Relaxed structures from a DFT study of an adatom of Sn on free-standing monolayer 1T-SnS2

They can include metastable forms and reference structures, such as a clean host or a free molecule. Learned potentials proposed many of the starting structures, and made any amorphous part.

A slab (S72Sn37, charge -1, net moment 3 μB), relaxed in r2SCAN+rVV10:
109
Lattice="21.931 0 0 -10.9655 18.9928 0 0 0 19" pbc="T T F"
S 1.851 1.061 7.237
S 5.537 1.086 7.211
S 16.395 1.088 7.202
S 20.084 1.061 7.233
S 10.968 10.491 7.202
S 9.147 13.698 7.227
S 12.788 13.699 7.233
S -7.294 16.901 7.238
S 7.297 16.902 7.227
S 10.969 16.885 7.228
S 9.156 1.057 7.262
S 12.774 1.057 7.258
S 0.001 4.225 7.265
S 3.66 4.227 7.261
S 7.32 4.236 7.261
S 10.965 4.221 7.261
S 14.612 4.238 7.259
S 18.273 4.229 7.259
S -1.821 7.387 7.273
S 1.822 7.386 7.271
S 5.486 7.383 7.268
S 9.13 7.369 7.256
S 12.803 7.371 7.258
S 16.446 7.385 7.272
S 7.307 10.544 7.251
S 14.626 10.545 7.259
S -3.652 10.558 7.273
S -0.001 10.552 7.271
S 3.652 10.556 7.265
S -5.478 13.717 7.265
S -1.831 13.714 7.272
S 1.829 13.713 7.266
S 5.479 13.716 7.253
S -3.647 16.884 7.262
S -0.001 16.888 7.269
S 3.646 16.885 7.252
Sn 0.001 0.043 8.637
Sn 3.758 0.06 8.636
Sn 18.173 0.061 8.626
Sn 10.966 12.544 8.625
Sn -9.101 15.808 8.637
Sn 9.103 15.808 8.63
Sn 7.341 0.003 8.728
Sn 10.966 0.001 8.74
Sn 14.591 0.003 8.719
Sn -1.834 3.187 8.731
Sn 1.835 3.187 8.733
Sn 5.5 3.191 8.727
Sn 9.144 3.17 8.736
Sn 12.788 3.17 8.734
Sn 16.432 3.191 8.722
Sn -3.654 6.339 8.741
Sn 0.001 6.338 8.741
Sn 3.655 6.339 8.739
Sn 7.311 6.332 8.738
Sn 10.966 6.325 8.733
Sn 14.622 6.332 8.74
Sn -5.476 9.494 8.74
Sn -1.825 9.498 8.744
Sn 1.826 9.498 8.739
Sn 5.477 9.494 8.733
Sn 9.125 9.47 8.718
Sn 12.807 9.47 8.722
Sn -7.295 12.646 8.731
Sn 7.297 12.646 8.72
Sn -3.65 12.66 8.742
Sn 0.001 12.661 8.74
Sn 3.651 12.66 8.732
Sn -5.46 15.824 8.734
Sn -1.821 15.824 8.74
Sn 1.822 15.824 8.734
Sn 5.462 15.824 8.722
S 0 2.093 10.183
S 3.665 2.097 10.181
S 7.311 2.112 10.198
S 10.967 2.107 10.207
S 14.623 2.109 10.192
S 18.266 2.094 10.175
S -1.824 5.274 10.212
S 1.826 5.275 10.212
S 5.489 5.279 10.21
S 9.135 5.28 10.206
S 12.797 5.279 10.206
S 16.443 5.276 10.21
S -3.654 8.443 10.216
S 0.002 8.437 10.213
S 3.656 8.444 10.211
S 7.313 8.44 10.204
S 10.965 8.445 10.191
S 14.617 8.438 10.209
S -5.484 11.611 10.213
S -1.831 11.611 10.214
S 1.835 11.611 10.208
S 5.485 11.612 10.202
S 9.155 11.608 10.169
S 12.774 11.607 10.174
S -7.326 14.782 10.183
S -3.657 14.772 10.214
S 0.003 14.773 10.212
S 3.66 14.772 10.203
S 7.326 14.781 10.172
S 10.964 14.815 10.212
S -9.178 17.915 10.219
S -1.823 17.943 10.211
S 1.827 17.942 10.206
S 9.176 17.915 10.213
S -5.49 17.954 10.182
S 5.492 17.953 10.171
Sn 10.961 16.879 11.798

A slab (S72Sn37, charge -1, net moment 1 μB), relaxed in r2SCAN+rVV10:
109
Lattice="21.931 0 0 -10.9655 18.9928 0 0 0 19" pbc="T T F"
S 1.818 1.075 7.221
S 5.541 1.087 7.222
S 16.385 1.086 7.206
S 20.109 1.079 7.219
S 7.315 10.543 7.248
S 10.961 10.483 7.211
S 5.49 13.719 7.245
S 9.121 13.695 7.207
S 12.818 13.708 7.223
S -7.297 16.864 7.222
S 3.649 16.891 7.246
S 7.284 16.879 7.203
S 10.988 16.897 7.221
S 9.143 1.053 7.267
S 12.781 1.061 7.262
S -0.008 4.221 7.257
S 3.669 4.234 7.256
S 7.312 4.226 7.267
S 10.968 4.223 7.272
S 14.603 4.23 7.264
S 18.272 4.236 7.254
S -1.834 7.386 7.265
S 1.833 7.391 7.263
S 5.477 7.381 7.264
S 9.138 7.372 7.264
S 12.792 7.367 7.266
S 16.452 7.388 7.27
S -3.658 10.546 7.266
S 3.646 10.547 7.256
S 14.631 10.543 7.258
S 0.004 10.554 7.262
S -5.488 13.708 7.26
S -1.82 13.716 7.264
S 1.819 13.71 7.256
S -3.638 16.888 7.257
S -0.006 16.88 7.263
Sn 0 0.049 8.62
Sn 18.181 0.052 8.629
Sn 10.964 12.555 8.636
Sn -9.095 15.802 8.622
Sn 9.098 15.805 8.603
Sn 3.741 0.049 8.65
Sn 14.592 0 8.718
Sn -1.839 3.186 8.722
Sn 1.835 3.186 8.724
Sn 5.492 3.186 8.73
Sn 9.139 3.166 8.744
Sn 12.786 3.167 8.741
Sn 16.433 3.187 8.723
Sn -3.656 6.338 8.735
Sn -0.001 6.335 8.731
Sn 3.653 6.338 8.732
Sn 7.307 6.33 8.741
Sn 10.963 6.323 8.743
Sn 14.62 6.33 8.743
Sn -5.477 9.492 8.737
Sn -1.827 9.497 8.734
Sn 1.826 9.497 8.729
Sn 5.476 9.494 8.727
Sn 9.124 9.472 8.722
Sn 12.805 9.472 8.727
Sn -7.298 12.641 8.726
Sn 7.299 12.646 8.711
Sn -3.652 12.658 8.733
Sn 0 12.659 8.729
Sn 3.652 12.66 8.721
Sn -5.461 15.823 8.726
Sn -1.822 15.821 8.733
Sn 1.823 15.822 8.726
Sn 5.464 15.825 8.709
Sn -3.632 18.99 8.73
Sn -0.002 18.989 8.74
S -0.011 2.086 10.166
S 3.667 2.131 10.186
S 7.3 2.103 10.199
S 10.969 2.109 10.212
S 14.616 2.101 10.192
S 18.268 2.119 10.175
S -1.839 5.268 10.204
S 1.833 5.277 10.204
S 5.476 5.274 10.207
S 9.14 5.278 10.213
S 12.786 5.271 10.212
S 16.45 5.276 10.207
S -3.659 8.437 10.209
S 0.004 8.443 10.203
S 3.647 8.44 10.202
S 7.315 8.443 10.204
S 10.956 8.439 10.195
S 14.622 8.441 10.209
S -5.494 11.601 10.207
S -1.822 11.609 10.203
S 1.825 11.606 10.197
S 5.494 11.613 10.193
S 9.125 11.59 10.171
S 12.8 11.594 10.181
S -7.334 14.774 10.17
S -3.651 14.775 10.205
S -0.003 14.763 10.202
S 3.666 14.778 10.192
S 7.316 14.775 10.156
S 10.978 14.832 10.19
S -9.201 17.905 10.192
S -5.457 17.938 10.186
S -1.832 17.933 10.207
S 1.833 17.94 10.202
S 5.463 17.938 10.167
S 9.194 17.923 10.186
Sn 10.944 16.873 11.797

A slab (S72Sn37, charge -2), relaxed in r2SCAN+rVV10:
109
Lattice="21.931 0 0 -10.9655 18.9928 0 0 0 19" pbc="T T F"
S 16.454 7.361 7.443
S -3.633 10.56 7.413
S -0.002 10.563 7.421
S 3.683 10.559 7.435
S 14.605 10.563 7.442
S -1.815 13.704 7.42
S 1.839 13.721 7.43
S 0.024 16.898 7.434
S 12.805 1.044 7.463
S 9.138 1.062 7.472
S 16.471 1.054 7.536
S 7.32 4.223 7.498
S 10.953 4.231 7.469
S 14.649 4.224 7.475
S 18.276 4.221 7.525
S -1.811 7.38 7.456
S 1.834 7.364 7.47
S 5.49 7.379 7.473
S 9.143 7.365 7.469
S 12.794 7.383 7.457
S 7.309 10.562 7.463
S 10.985 10.569 7.473
S -5.477 13.73 7.454
S 5.496 13.711 7.466
S 9.15 13.734 7.535
S 12.796 13.714 7.523
S -3.667 16.895 7.468
S 3.659 16.893 7.467
S 5.472 1.035 7.554
S 1.93 1.111 7.588
S 20.023 1.094 7.56
S 0.033 4.213 7.579
S 3.635 4.218 7.555
S 10.961 16.789 7.559
S -7.298 16.91 7.577
S 7.351 16.903 7.57
Sn -10.965 18.99 8.711
Sn 10.972 -0.002 8.923
Sn 12.796 3.171 8.943
Sn 10.97 6.331 8.934
Sn 14.622 6.334 8.929
Sn -3.66 6.359 8.934
Sn -5.474 9.499 8.895
Sn -1.822 9.505 8.89
Sn 1.835 9.505 8.904
Sn 5.487 9.499 8.923
Sn 9.146 9.492 8.942
Sn 12.798 9.491 8.928
Sn -7.286 12.639 8.931
Sn 7.302 12.642 8.949
Sn -3.643 12.658 8.889
Sn 0.008 12.663 8.885
Sn 3.659 12.661 8.907
Sn -1.814 15.825 8.903
Sn 1.831 15.827 8.906
Sn 14.602 -0.001 8.95
Sn 5.5 3.172 9.013
Sn 9.146 3.169 8.954
Sn 16.441 3.176 8.985
Sn 7.319 6.332 8.954
Sn 0.006 6.357 8.972
Sn 3.67 6.357 8.961
Sn 10.973 12.645 8.983
Sn -5.454 15.815 8.969
Sn 5.473 15.819 8.974
Sn -3.623 18.989 8.96
Sn -1.843 3.225 9.076
Sn 1.85 3.22 9.102
Sn -9.091 15.78 9.074
Sn 9.11 15.787 9.078
Sn -7.249 18.98 9.101
Sn 7.264 18.984 9.079
S 7.36 2.1 10.447
S 10.96 2.097 10.407
S 14.614 2.108 10.43
S 5.501 5.32 10.448
S 9.155 5.283 10.415
S 12.792 5.302 10.404
S 16.438 5.303 10.417
S 7.298 8.439 10.407
S 10.99 8.423 10.404
S 14.618 8.437 10.385
S -3.645 8.466 10.376
S -0.015 8.477 10.394
S 3.677 8.467 10.399
S -5.454 11.599 10.375
S -1.816 11.611 10.355
S 1.823 11.629 10.367
S 5.467 11.587 10.395
S 9.135 11.598 10.428
S 12.814 11.58 10.415
S -3.63 14.738 10.392
S 3.615 14.746 10.401
S 0.019 14.753 10.367
S -1.792 17.939 10.398
S 1.806 17.929 10.395
S 3.664 2.112 10.541
S 18.237 2.119 10.511
S -1.873 5.397 10.456
S 1.874 5.379 10.472
S -7.224 14.668 10.454
S 7.276 14.676 10.464
S 10.957 14.73 10.509
S -5.367 17.921 10.47
S 5.385 17.951 10.464
S -8.722 17.701 10.749
S 8.756 17.714 10.715
S 0.005 2.583 10.751
Sn 0.052 0.025 11.587

A slab (S72Sn37, charge -2), relaxed in r2SCAN+rVV10:
109
Lattice="21.931 0 0 -10.9655 18.9928 0 0 0 19" pbc="T T F"
S 1.832 1.072 7.228
S 5.54 1.088 7.218
S 16.4 1.079 7.215
S 20.111 1.087 7.231
S 10.962 10.497 7.213
S 9.129 13.685 7.215
S 12.825 13.708 7.229
S -7.294 16.878 7.228
S 7.278 16.891 7.216
S 11.011 16.909 7.224
S 9.152 1.046 7.257
S 12.79 1.061 7.258
S -0.011 4.234 7.262
S 3.679 4.243 7.257
S 7.31 4.236 7.256
S 10.982 4.23 7.257
S 14.608 4.239 7.256
S 18.289 4.243 7.256
S -1.822 7.384 7.266
S 1.836 7.398 7.269
S 5.484 7.381 7.264
S 9.142 7.38 7.256
S 12.803 7.365 7.255
S 16.46 7.392 7.265
S -3.654 10.557 7.266
S 0.019 10.562 7.269
S 3.645 10.559 7.267
S 7.326 10.554 7.256
S 14.647 10.551 7.255
S -5.476 13.701 7.261
S -1.813 13.718 7.269
S 1.829 13.705 7.267
S 5.492 13.723 7.262
S -3.624 16.892 7.257
S -0.004 16.886 7.265
S 3.666 16.895 7.257
Sn 0.007 0.052 8.63
Sn 18.191 0.053 8.65
Sn 10.97 12.561 8.647
Sn -9.089 15.807 8.63
Sn 9.106 15.809 8.613
Sn 7.338 0 8.726
Sn 10.97 0 8.736
Sn 14.601 0.004 8.726
Sn 3.747 0.053 8.656
Sn -1.833 3.19 8.733
Sn 1.838 3.19 8.731
Sn 5.497 3.189 8.726
Sn 9.146 3.17 8.731
Sn 12.793 3.171 8.732
Sn 16.44 3.19 8.726
Sn -3.65 6.341 8.736
Sn 0.004 6.34 8.738
Sn 3.659 6.342 8.736
Sn 7.313 6.334 8.735
Sn 10.97 6.328 8.731
Sn 14.626 6.334 8.735
Sn -5.471 9.495 8.735
Sn -1.821 9.5 8.738
Sn 1.832 9.502 8.739
Sn 5.484 9.499 8.735
Sn 9.131 9.477 8.724
Sn 12.811 9.477 8.724
Sn -7.292 12.645 8.731
Sn -3.645 12.661 8.737
Sn 0.007 12.663 8.739
Sn 3.66 12.665 8.739
Sn 7.307 12.652 8.729
Sn -5.456 15.824 8.73
Sn -1.816 15.825 8.737
Sn 1.83 15.827 8.737
Sn 5.473 15.829 8.73
S -0.011 2.093 10.18
S 3.681 2.127 10.19
S 7.302 2.105 10.193
S 10.978 2.11 10.204
S 14.61 2.106 10.195
S 18.278 2.125 10.19
S -1.832 5.276 10.211
S 1.837 5.29 10.212
S 5.487 5.275 10.205
S 9.144 5.287 10.203
S 12.792 5.275 10.202
S 16.449 5.289 10.207
S -3.663 8.437 10.212
S 0.014 8.441 10.211
S 3.646 8.438 10.212
S 7.33 8.435 10.207
S 10.957 8.434 10.193
S 14.633 8.436 10.206
S -5.485 11.602 10.21
S -1.821 11.619 10.211
S 1.83 11.608 10.211
S 5.498 11.62 10.211
S 9.135 11.586 10.184
S 12.806 11.601 10.188
S -7.33 14.771 10.179
S -3.638 14.772 10.211
S -0.007 14.765 10.213
S 3.674 14.778 10.211
S 7.307 14.77 10.181
S 11.003 14.826 10.211
S -9.18 17.913 10.203
S -1.826 17.941 10.206
S 5.463 17.944 10.186
S 9.204 17.942 10.212
S -5.456 17.951 10.19
S 1.832 17.957 10.209
Sn 10.954 16.874 11.787

A slab (S72Sn37, charge -2), relaxed in r2SCAN+rVV10:
109
Lattice="21.931 0 0 -10.9655 18.9928 0 0 0 19" pbc="T T F"
S 2.062 1.208 7.216
S 19.871 1.208 7.214
S 10.967 16.574 7.252
S 5.577 1.078 7.439
S 16.354 1.078 7.433
S 0 4.203 7.44
S 3.711 4.271 7.448
S 18.222 4.272 7.445
S 7.31 16.848 7.446
S 9.15 1.06 7.507
S 12.779 1.06 7.504
S 7.345 4.222 7.497
S 10.965 4.223 7.522
S 14.584 4.222 7.493
S -1.839 7.401 7.496
S 1.84 7.401 7.496
S 5.487 7.403 7.514
S 9.153 7.387 7.525
S 12.777 7.387 7.525
S 16.444 7.405 7.513
S -3.655 10.532 7.52
S 0 10.55 7.52
S 3.654 10.531 7.517
S 7.303 10.525 7.514
S 10.965 10.499 7.502
S 14.629 10.527 7.517
S -5.478 13.711 7.498
S -1.809 13.712 7.517
S 1.807 13.711 7.514
S 5.478 13.711 7.492
S 9.103 13.651 7.453
S 12.83 13.651 7.456
S -7.31 16.848 7.452
S -3.639 16.866 7.492
S -0.001 16.861 7.511
S 3.638 16.866 7.486
Sn 0.001 0.016 8.324
Sn 3.7 0.046 8.832
Sn 18.23 0.046 8.827
Sn 1.883 3.17 8.844
Sn 20.048 3.17 8.842
Sn 5.514 3.178 8.934
Sn 16.417 3.178 8.929
Sn 10.966 12.629 8.943
Sn 5.48 15.827 8.947
Sn 9.154 15.771 8.854
Sn 12.777 15.771 8.858
Sn 9.146 3.162 8.988
Sn 12.785 3.162 8.986
Sn 0 6.314 8.956
Sn 3.663 6.335 8.964
Sn 7.316 6.333 8.992
Sn 10.966 6.328 9
Sn 14.615 6.332 8.99
Sn 18.268 6.335 8.963
Sn -1.825 9.486 8.983
Sn 1.825 9.487 8.982
Sn 5.483 9.492 8.99
Sn 9.136 9.489 8.992
Sn 12.796 9.489 8.993
Sn 16.448 9.491 8.992
Sn -7.302 12.646 8.967
Sn 7.302 12.646 8.962
Sn -3.654 12.659 8.983
Sn 0 12.655 8.991
Sn 3.653 12.659 8.979
Sn -5.481 15.827 8.954
Sn -1.827 15.821 8.979
Sn 1.827 15.821 8.975
Sn -3.637 18.988 8.958
Sn 0 18.988 8.985
Sn 3.637 18.988 8.952
S -0.001 2.15 10.35
S 3.662 2.131 10.359
S 7.31 2.114 10.432
S 14.621 2.113 10.427
S 18.27 2.13 10.355
S -1.853 5.228 10.395
S 1.853 5.23 10.396
S 5.48 5.258 10.437
S 16.451 5.257 10.435
S 0 8.435 10.447
S 9.132 11.598 10.442
S 12.798 11.598 10.444
S -7.336 14.781 10.394
S -3.663 14.79 10.446
S 3.664 14.791 10.441
S 7.334 14.782 10.388
S 10.965 14.795 10.373
S -9.066 17.893 10.373
S -5.48 17.949 10.389
S -1.843 17.931 10.448
S 1.845 17.931 10.445
S 5.479 17.948 10.382
S 9.065 17.892 10.369
S 10.967 2.121 10.463
S 9.152 5.267 10.464
S 12.78 5.266 10.462
S -3.655 8.43 10.451
S 3.655 8.432 10.451
S 10.965 8.44 10.463
S 7.311 8.454 10.466
S 14.62 8.452 10.467
S -5.498 11.601 10.455
S -1.817 11.593 10.458
S 1.818 11.594 10.456
S 5.498 11.603 10.451
S 0.001 14.771 10.453
Sn 10.961 18.905 11.786

A slab (S72Sn37, charge -2, net moment 2 μB), relaxed in r2SCAN+rVV10:
109
Lattice="21.931 0 0 -10.9655 18.9928 0 0 0 19" pbc="T T F"
S 1.835 1.082 7.223
S 5.537 1.087 7.216
S 16.4 1.086 7.215
S 20.101 1.082 7.223
S 10.968 10.495 7.214
S 9.121 13.703 7.223
S 12.814 13.702 7.223
S -7.284 16.876 7.223
S 7.289 16.876 7.224
S 10.967 16.884 7.222
S 9.154 1.057 7.258
S 12.782 1.056 7.258
S 0.002 4.228 7.263
S 3.663 4.232 7.257
S 7.319 4.234 7.258
S 10.968 4.222 7.258
S 14.617 4.234 7.257
S 18.273 4.232 7.257
S -1.822 7.393 7.269
S 1.827 7.393 7.27
S 5.483 7.389 7.266
S 9.133 7.376 7.257
S 12.802 7.376 7.257
S 16.452 7.389 7.266
S 7.307 10.544 7.256
S 14.629 10.544 7.256
S -3.647 10.554 7.269
S 0.002 10.553 7.271
S 3.651 10.553 7.269
S -5.475 13.716 7.262
S -1.822 13.714 7.27
S 1.827 13.714 7.27
S 5.48 13.716 7.263
S -3.641 16.884 7.257
S 0.002 16.882 7.267
S 3.646 16.884 7.257
Sn 0.002 0.05 8.621
Sn 3.746 0.053 8.648
Sn 18.19 0.053 8.649
Sn 10.968 12.562 8.648
Sn -9.094 15.805 8.622
Sn 9.099 15.805 8.623
Sn 7.337 0.001 8.727
Sn 10.968 0 8.737
Sn 14.599 0.001 8.727
Sn -1.833 3.186 8.731
Sn 1.838 3.186 8.731
Sn 5.497 3.189 8.727
Sn 9.145 3.17 8.733
Sn 12.791 3.17 8.733
Sn 16.439 3.189 8.726
Sn -3.652 6.339 8.737
Sn 0.002 6.336 8.74
Sn 3.657 6.339 8.738
Sn 7.311 6.334 8.737
Sn 10.968 6.328 8.732
Sn 14.625 6.334 8.736
Sn -5.474 9.496 8.737
Sn -1.824 9.499 8.742
Sn 1.828 9.499 8.742
Sn 5.479 9.496 8.738
Sn 9.128 9.477 8.726
Sn 12.808 9.477 8.725
Sn -7.295 12.648 8.73
Sn 7.3 12.648 8.731
Sn -3.65 12.662 8.74
Sn 0.002 12.662 8.742
Sn 3.654 12.662 8.74
Sn -5.46 15.826 8.731
Sn -1.82 15.825 8.738
Sn 1.825 15.825 8.738
Sn 5.465 15.826 8.731
S 0.002 2.099 10.18
S 3.67 2.125 10.188
S 7.313 2.112 10.196
S 10.968 2.112 10.205
S 14.623 2.112 10.195
S 18.266 2.125 10.188
S -1.828 5.275 10.212
S 1.833 5.275 10.213
S 5.491 5.277 10.208
S 9.141 5.278 10.204
S 12.795 5.278 10.204
S 16.445 5.277 10.207
S -3.652 8.443 10.214
S 0.002 8.441 10.214
S 3.657 8.444 10.214
S 7.316 8.438 10.208
S 10.968 8.443 10.194
S 14.619 8.438 10.207
S -5.484 11.607 10.212
S -1.827 11.609 10.213
S 1.832 11.609 10.214
S 5.489 11.607 10.212
S 9.135 11.591 10.187
S 12.801 11.591 10.187
S -7.319 14.78 10.179
S -3.654 14.777 10.212
S 0.002 14.773 10.215
S 3.659 14.777 10.213
S 7.324 14.78 10.18
S 10.968 14.828 10.205
S -9.182 17.913 10.204
S -5.463 17.944 10.188
S -1.823 17.945 10.209
S 1.828 17.945 10.208
S 5.467 17.944 10.188
S 9.187 17.913 10.205
Sn 10.968 16.885 11.786

A slab (S72Sn37, charge +1, net moment 1 μB), relaxed in HSE06:
109
Lattice="21.9573 0 0 -10.9787 19.0156 0 0 0 19" pbc="T T F"
S 2.002 1.155 7.199
S 19.957 1.155 7.199
S 10.98 16.704 7.2
S 5.548 1.077 7.34
S 16.411 1.077 7.34
S 3.708 4.265 7.34
S 18.252 4.264 7.34
S 9.139 13.673 7.341
S 12.82 13.673 7.341
S 9.166 1.059 7.394
S 12.793 1.059 7.394
S 0.001 4.203 7.381
S 7.35 4.242 7.376
S 10.98 4.229 7.397
S 14.61 4.242 7.377
S -1.825 7.399 7.394
S 1.827 7.399 7.394
S 5.501 7.407 7.394
S 9.153 7.393 7.397
S 12.806 7.393 7.397
S 16.458 7.407 7.394
S 7.315 10.549 7.394
S 10.98 10.53 7.377
S 14.644 10.549 7.394
S -3.658 10.565 7.408
S 0.001 10.566 7.412
S 3.66 10.565 7.408
S -5.483 13.735 7.395
S -1.827 13.732 7.413
S 1.829 13.732 7.413
S 5.485 13.735 7.395
S -7.338 16.914 7.382
S -3.657 16.897 7.395
S 0.001 16.902 7.408
S 3.659 16.897 7.395
S 7.34 16.914 7.382
Sn 0.001 0 8.317
Sn 3.723 0.047 8.744
Sn 18.236 0.047 8.744
Sn 1.902 3.2 8.744
Sn 20.057 3.2 8.744
Sn 9.159 15.769 8.745
Sn 12.8 15.769 8.745
Sn 7.344 0.002 8.834
Sn 14.615 0.002 8.834
Sn 5.534 3.194 8.803
Sn 9.162 3.173 8.848
Sn 12.798 3.173 8.848
Sn 16.425 3.194 8.803
Sn 7.329 6.347 8.848
Sn 14.63 6.346 8.848
Sn -3.673 6.358 8.834
Sn 0.001 6.35 8.842
Sn 3.675 6.358 8.834
Sn 9.147 9.495 8.848
Sn 12.812 9.495 8.848
Sn 10.98 12.627 8.804
Sn -7.308 12.655 8.834
Sn 7.31 12.655 8.834
Sn -5.479 15.84 8.843
Sn 5.48 15.84 8.843
Sn 10.98 0 8.855
Sn 10.98 6.338 8.855
Sn -5.489 9.507 8.854
Sn -1.828 9.512 8.857
Sn 1.83 9.512 8.857
Sn 5.491 9.507 8.854
Sn -3.655 12.676 8.858
Sn 0.001 12.677 8.868
Sn 3.656 12.676 8.858
Sn -1.826 15.843 8.858
Sn 1.828 15.843 8.858
S 0.001 2.094 10.197
S 3.658 2.111 10.224
S 18.301 2.111 10.224
S 10.98 14.792 10.225
S -9.165 17.969 10.197
S 9.167 17.969 10.197
S 7.314 2.119 10.283
S 10.98 2.113 10.306
S 14.645 2.119 10.283
S -1.833 5.248 10.258
S 1.835 5.249 10.258
S 5.493 5.274 10.283
S 9.148 5.281 10.302
S 12.811 5.281 10.302
S 16.466 5.274 10.283
S -3.658 8.446 10.304
S 0.001 8.44 10.307
S 3.659 8.446 10.304
S 7.32 8.451 10.306
S 10.98 8.453 10.303
S 14.639 8.451 10.306
S -5.493 11.624 10.304
S -1.832 11.619 10.315
S 1.833 11.619 10.315
S 5.494 11.624 10.304
S 9.158 11.622 10.284
S 12.801 11.622 10.284
S -7.349 14.802 10.259
S -3.668 14.795 10.308
S 0.001 14.793 10.315
S 3.67 14.795 10.308
S 7.351 14.803 10.259
S -5.515 17.98 10.258
S -1.834 17.961 10.304
S 1.836 17.961 10.304
S 5.517 17.98 10.258
Sn 0.001 0 11.801

A slab (S72Sn37, charge +2), relaxed in rev-vdW-DF2:
109
Lattice="22.0974 0 0 -11.0487 19.1369 0 0 0 19" pbc="T T F"
S 3.748 4.292 7.095
S 7.381 4.256 7.149
S 11.034 4.256 7.146
S 14.668 4.292 7.089
S 9.207 7.444 7.145
S 12.882 7.456 7.146
S 7.36 10.619 7.148
S 11.055 10.619 7.146
S 9.208 13.747 7.09
S 1.813 1.085 7.198
S 5.519 1.064 7.17
S 9.208 1.064 7.169
S 12.897 1.063 7.166
S 16.605 1.084 7.195
S 20.258 1.065 7.242
S 0.004 4.22 7.2
S 18.415 4.219 7.197
S -1.839 7.421 7.191
S 1.838 7.439 7.174
S 16.579 7.439 7.169
S 5.534 7.455 7.151
S -3.678 10.627 7.182
S -0.001 10.627 7.184
S 3.683 10.633 7.173
S 14.734 10.633 7.169
S -5.526 13.827 7.18
S -1.84 13.822 7.183
S 1.846 13.827 7.182
S 5.527 13.828 7.169
S 12.889 13.829 7.168
S -7.385 17.024 7.188
S -3.688 17.012 7.18
S 0.007 17.012 7.179
S 3.704 17.023 7.186
S 7.399 17.029 7.195
S 11.018 17.029 7.196
Sn 1.977 3.268 8.537
Sn 16.439 3.269 8.531
Sn 9.208 15.793 8.531
Sn 5.569 3.198 8.635
Sn 9.208 3.193 8.648
Sn 12.847 3.198 8.63
Sn 3.712 6.415 8.637
Sn 7.376 6.386 8.639
Sn 11.04 6.386 8.635
Sn 14.705 6.415 8.631
Sn 9.208 9.559 8.637
Sn 12.89 9.569 8.648
Sn 7.351 12.718 8.633
Sn 11.066 12.718 8.631
Sn 3.711 -0.002 8.672
Sn 14.706 -0.002 8.668
Sn -1.84 3.22 8.667
Sn -3.693 6.405 8.672
Sn 0.012 6.405 8.676
Sn -5.524 9.58 8.66
Sn -1.84 9.58 8.674
Sn 1.843 9.58 8.664
Sn 5.527 9.569 8.652
Sn -7.356 12.753 8.659
Sn -3.679 12.761 8.67
Sn -0.002 12.761 8.671
Sn 3.675 12.753 8.661
Sn -9.19 15.927 8.67
Sn -5.515 15.944 8.67
Sn -1.84 15.945 8.668
Sn 1.834 15.944 8.67
Sn 5.509 15.927 8.67
Sn -11.022 19.124 8.667
Sn -3.672 19.134 8.659
Sn -0.009 19.134 8.657
Sn 7.342 19.124 8.667
S 7.365 2.129 10.141
S 11.053 2.129 10.139
S 3.663 2.157 10.113
S 14.754 2.157 10.107
S 1.857 5.283 10.115
S 5.524 5.316 10.119
S 9.209 5.319 10.129
S 12.894 5.316 10.114
S 16.559 5.283 10.109
S 3.684 8.504 10.145
S 7.37 8.506 10.131
S 11.048 8.506 10.128
S 14.733 8.503 10.14
S 5.528 11.699 10.142
S 9.209 11.699 10.115
S 12.889 11.698 10.14
S 7.404 14.89 10.108
S 11.013 14.89 10.108
S -0.045 2.101 10.236
S 18.461 2.101 10.235
S -1.841 5.299 10.157
S -3.686 8.502 10.159
S 0.003 8.502 10.162
S -5.525 11.696 10.152
S -1.841 11.695 10.16
S 1.843 11.697 10.155
S -7.37 14.885 10.157
S -3.684 14.887 10.158
S 0.003 14.887 10.158
S 3.69 14.886 10.157
S -9.221 18.083 10.156
S -5.525 18.079 10.158
S -1.84 18.076 10.151
S 1.845 18.08 10.155
S 5.54 18.084 10.154
S 9.208 18.128 10.235
Sn 20.256 1.064 11.911
